Crystal record: Mn13CoIr2 (P4/mmm)

Mn13CoIr2 was modelled from Fe13Ir3 (P4/mmm; itself a constructed crystal) by replacing 33.3% of the Ir by Co in an ordered pattern, then replacing Fe by Mn.

We optimised the atoms and lattice with plane-wave PBEsol, keeping the symmetry. For comparison we relaxed it with the hybrid HSE03, the machine-learned potential MACE-MPA-0 and r2SCAN.

Computing times, on virtual CPUs of a shared AMD EPYC server
Method | k-points | One run
PBEsol | 6×6×6 | 1.8 min on 2 CPUs
r2SCAN | 6×6×6 | 2 min on 2 CPUs
HSE03 | 6×6×6 | 2.6 min on 16 CPUs
MACE-MPA-0 | n/a | under 1 s on 1 CPU
PBEsol+DMFT (w2dynamics) | 8×8×6 | not given
One run is the wall time to compute the 16-atom cell from scratch, at fixed geometry with those k-points, plus any analysis of its bands, orbitals and charges, which differs between methods. DMFT's k-points and times are for primitive cells, which can have fewer atoms, and one run covers its bands and all the iterations of its loop.

The cell's proportions changed by 40% as it relaxed. The formation energy's elemental references include antiferromagnetic fcc Mn. HSE03 tends to make a metal's bands too wide and its moments too large, so a GGA is often nearer to measurement. HSE03 is the screened hybrid HSE with about the range that was first printed for it, which is shorter than HSE06's. The density of states is a broadened average over interpolated bands, and can be 20% or more from the value at the Fermi level itself. The spins were started parallel, and another order may lie lower.

The crystal is tetragonal (P4/mmm). Its primitive cell in extended XYZ format, in Å:
16
Lattice="5.0522 0 0 0 5.0522 0 0 0 7.0347" pbc="T T T"
Mn 0 0 0
Mn 0 2.526 3.517
Mn 2.526 0 3.517
Mn 0 2.526 0
Mn 2.526 0 0
Mn 1.225 1.225 1.758
Mn 3.827 3.827 5.277
Mn 3.827 1.225 1.758
Mn 1.225 3.827 5.277
Mn 3.827 3.827 1.758
Mn 1.225 1.225 5.277
Mn 1.225 3.827 1.758
Mn 3.827 1.225 5.277
Co 0 0 3.517
Ir 2.526 2.526 0
Ir 2.526 2.526 3.517

Property | Method and value
Formation energy (eV/atom) | MACE-MPA-0 gives −0.109
Spin moment per atom (μB) | HSE03 gives 3.64, r2SCAN gives 3.38
Volume per atom (Å³) | MACE-MPA-0 gives 11.67
Bulk modulus (GPa) | MACE-MPA-0 gives 134
Density of states within 0.4 eV of E_F (states/eV per atom) | HSE03 gives 0.46, r2SCAN gives 0.71

The hybrid HSE06 in a DFT program has no result, as it relaxes the crystal to another structure. Dynamical mean-field theory (PBEsol+DMFT in w2dynamics; U = 7.3 eV and J = 0.88 eV on Co d; U = 6 eV and J = 0.76 eV on Mn d) describes the paramagnet at 600 K. Such results depend on U and J. The paramagnet is a metal whose quasiparticles are damped, so its mass enhancement is rough. It has a mass enhancement of 2.2 and unscreened d moments of up to 1.0 μB.

At 0 K, r2SCAN finds it unstable against strain.